Relaxed point defects in CsAcTe2 (R-3m)

Each is one defect in a periodic cell, named by the atoms that it adds and removes. Nearby atoms may have rearranged, and its site needn't be the most stable one. Unless it was free, the lattice is the bulk crystal's, which may come from another functional.

One Te vacancy (Ac16Cs16Te31), relaxed in r2SCAN+rVV10:
63
Lattice="9.7358 -5.621 -8.8825 0 11.242 -8.8825 19.4717 11.242 -8.8825" pbc="T T T"
Te 24.371 14.071 -24.014
Ac 19.472 11.242 -22.2
Ac 24.345 11.252 -22.207
Ac 21.917 15.457 -22.207
Te 21.908 12.649 -20.385
Te 26.788 12.675 -20.388
Te 24.371 16.862 -20.388
Cs 19.472 5.626 -17.763
Cs 17.037 9.836 -17.763
Cs 21.906 9.836 -17.763
Cs 14.608 14.05 -17.763
Cs 19.472 14.053 -17.763
Cs 24.336 14.05 -17.763
Te 9.736 2.798 -15.161
Te 7.291 7.033 -15.161
Te 12.181 7.033 -15.161
Te 14.573 2.829 -15.131
Te 19.472 2.811 -15.142
Te 17.037 7.024 -15.142
Te 21.906 7.024 -15.142
Te 9.736 11.206 -15.131
Te 14.602 11.243 -15.142
Te 19.472 11.242 -15.142
Te 12.17 15.458 -15.142
Te 17.036 15.459 -15.142
Ac 14.598 0.01 -13.324
Ac 7.355 4.246 -13.325
Ac 12.117 4.246 -13.325
Ac 17.026 4.215 -13.324
Ac 9.736 8.37 -13.325
Ac 14.605 8.432 -13.327
Ac 19.472 8.43 -13.322
Ac 24.338 8.432 -13.327
Ac 7.308 12.637 -13.324
Ac 12.164 12.637 -13.324
Ac 17.036 12.648 -13.322
Ac 19.472 16.861 -13.327
Te 12.155 1.433 -11.505
Te 17.035 1.407 -11.502
Te 14.572 5.62 -11.505
Te 19.472 5.615 -11.507
Te 7.319 9.81 -11.505
Te 12.153 9.81 -11.505
Te 17.036 9.836 -11.504
Te 21.908 9.836 -11.504
Te 9.736 14.05 -11.502
Te 14.599 14.055 -11.507
Te 19.472 14.055 -11.504
Cs 7.3 -1.394 -8.889
Cs 12.171 -1.394 -8.889
Cs 9.736 2.837 -8.885
Cs 2.443 7.019 -8.889
Cs 7.325 7.013 -8.885
Cs 12.146 7.013 -8.885
Cs 17.029 7.019 -8.889
Cs 4.878 11.238 -8.889
Cs 14.593 11.238 -8.889
Cs 19.472 11.242 -8.892
Te 4.87 0.001 -6.26
Te 2.435 4.217 -6.26
Te 7.302 4.216 -6.259
Ac 2.435 1.406 -4.439
Te 4.873 2.813 -2.625
